Relaxed structures: F-43m HoNiSb(110) on Fm-3m SrS(100)

2 cells of HoNiSb(110) on 3 of SrS(100), with [1-10] along [011]; the film is strained by +1.9% and −4.0% in the plane and +1.3% along its normal. The learned potential PET-MAD placed the film on the substrate, for up to three pairs of terminations. DFT then relaxed up to 6 Å on each side of the interface, with the rest of the substrate held and the rest of the film rigid, and the same atoms of each slab alone.

The interface (20 Ho, 20 Ni, 18 S, 20 Sb and 18 Sr atoms), relaxed in r2SCAN+rVV10:
96
Lattice="4.2603 0 0 0 12.7808 0 0 0 51.84" pbc="T T F"
S 0.004 0.003 6.646
S 0.004 4.264 6.646
S 0.004 8.524 6.646
Sr 2.134 2.133 6.692
Sr 2.134 6.393 6.692
Sr 2.134 10.653 6.692
Sr 0.005 0.004 9.634
S 2.133 2.134 9.649
Sr 0.005 4.264 9.634
S 2.133 6.395 9.649
Sr 0.005 8.524 9.634
S 2.133 10.655 9.649
S 0 0 12.656
Sr 2.13 2.13 12.656
S 0 4.26 12.656
Sr 2.13 6.39 12.656
S 0 8.521 12.656
Sr 2.13 10.651 12.656
Sr 0 0 15.668
S 2.13 2.13 15.668
Sr 0 4.26 15.668
S 2.13 6.39 15.668
Sr 0 8.521 15.668
S 2.13 10.651 15.668
Sr 2.131 6.386 18.538
S 0.001 4.217 18.623
S 0.001 8.558 18.654
Sr 2.131 2.128 18.767
Sr 2.131 10.651 18.78
S 0.001 12.777 18.904
S 2.131 6.366 21.313
Sr 0.001 4.443 21.598
Sr 0.001 8.31 21.636
S 2.131 2.351 21.897
S 2.131 10.438 21.939
Sr 0.002 0.033 22.088
Ho 2.133 3.195 24.596
Ho 2.134 9.758 24.648
Sb 2.134 6.488 24.731
Sb 2.134 0.06 24.901
Ni 0.004 4.906 24.92
Ni 0.004 11.329 25.086
Sb 0.004 3.288 26.949
Ni 2.134 1.776 27.023
Ho 0.004 6.474 27.014
Ni 2.134 8.149 27.038
Sb 0.004 9.645 26.995
Ho 0.004 0.11 27.105
Ho 2.134 3.315 29.24
Sb 2.134 0.141 29.304
Ni 0.004 4.925 29.279
Sb 2.134 6.527 29.266
Ho 2.134 9.695 29.255
Ni 0.004 11.307 29.31
Ho 0.004 0.105 31.511
Ni 2.134 1.737 31.511
Sb 0.005 3.33 31.511
Ho 0.004 6.496 31.511
Ni 2.134 8.127 31.511
Sb 0.005 9.72 31.511
Sb 2.135 0.134 33.758
Ho 2.134 3.301 33.758
Ni 0.004 4.932 33.758
Sb 2.135 6.525 33.758
Ho 2.134 9.691 33.758
Ni 0.004 11.322 33.758
Ho 0.004 0.105 36.006
Ni 2.134 1.737 36.005
Sb 0.005 3.33 36.005
Ho 0.004 6.496 36.006
Ni 2.134 8.127 36.005
Sb 0.005 9.72 36.005
Sb 2.135 0.134 38.252
Ho 2.134 3.301 38.253
Ni 0.004 4.932 38.253
Sb 2.135 6.525 38.252
Ho 2.134 9.691 38.253
Ni 0.004 11.322 38.253
Ho 0.004 0.105 40.5
Ni 2.134 1.737 40.5
Sb 0.005 3.33 40.499
Ho 0.004 6.496 40.5
Ni 2.134 8.127 40.5
Sb 0.005 9.72 40.499
Sb 2.133 0.114 42.784
Ho 2.135 3.307 42.761
Ni 0.005 4.958 42.773
Sb 2.133 6.505 42.784
Ho 2.135 9.698 42.761
Ni 0.005 11.349 42.773
Ni 2.135 1.759 44.83
Ni 2.135 8.149 44.83
Ho 0.001 0.049 45.073
Sb 0.005 3.255 45.121
Ho 0.001 6.44 45.073
Sb 0.005 9.646 45.121

The strained slab of F-43m HoNiSb(110) alone (20 Ho, 20 Ni and 20 Sb atoms), relaxed in r2SCAN+rVV10:
60
Lattice="4.2603 0 0 0 12.7808 0 0 0 33.6" pbc="T T F"
Sb 2.137 0.072 6.619
Sb 2.138 6.462 6.62
Ho 2.137 3.272 6.701
Ho 2.137 9.663 6.701
Ni 0.007 4.919 6.941
Ni 0.007 11.31 6.941
Ho 0.007 0.108 8.942
Ni 2.137 1.789 8.945
Sb 0.007 3.3 8.937
Ho 0.007 6.498 8.942
Ni 2.137 8.18 8.945
Sb 0.007 9.69 8.937
Sb 2.137 0.133 11.193
Ho 2.138 3.304 11.186
Ni 0.007 4.92 11.205
Sb 2.137 6.523 11.193
Ho 2.138 9.695 11.186
Ni 0.007 11.31 11.205
Ho 0.007 0.101 13.434
Ni 2.138 1.732 13.434
Sb 0.008 3.325 13.434
Ho 0.007 6.491 13.434
Ni 2.138 8.122 13.434
Sb 0.008 9.715 13.434
Sb 2.138 0.13 15.681
Ho 2.137 3.296 15.682
Ni 0.007 4.927 15.681
Sb 2.138 6.52 15.681
Ho 2.137 9.686 15.682
Ni 0.007 11.317 15.681
Ho 0.007 0.101 17.929
Ni 2.138 1.732 17.929
Sb 0.008 3.325 17.928
Ho 0.007 6.491 17.929
Ni 2.138 8.122 17.929
Sb 0.008 9.715 17.928
Sb 2.138 0.13 20.175
Ho 2.137 3.296 20.176
Ni 0.007 4.927 20.176
Sb 2.138 6.52 20.175
Ho 2.137 9.686 20.176
Ni 0.007 11.317 20.176
Ho 0.007 0.101 22.423
Ni 2.138 1.732 22.423
Sb 0.008 3.325 22.423
Ho 0.007 6.491 22.423
Ni 2.138 8.122 22.423
Sb 0.008 9.715 22.423
Sb 2.136 0.11 24.708
Ho 2.138 3.302 24.684
Ni 0.008 4.954 24.697
Sb 2.136 6.5 24.708
Ho 2.138 9.693 24.684
Ni 0.008 11.344 24.697
Ni 2.138 1.754 26.753
Ni 2.138 8.145 26.753
Ho 0.004 0.045 26.996
Sb 0.008 3.251 27.044
Ho 0.004 6.435 26.996
Sb 0.008 9.641 27.044
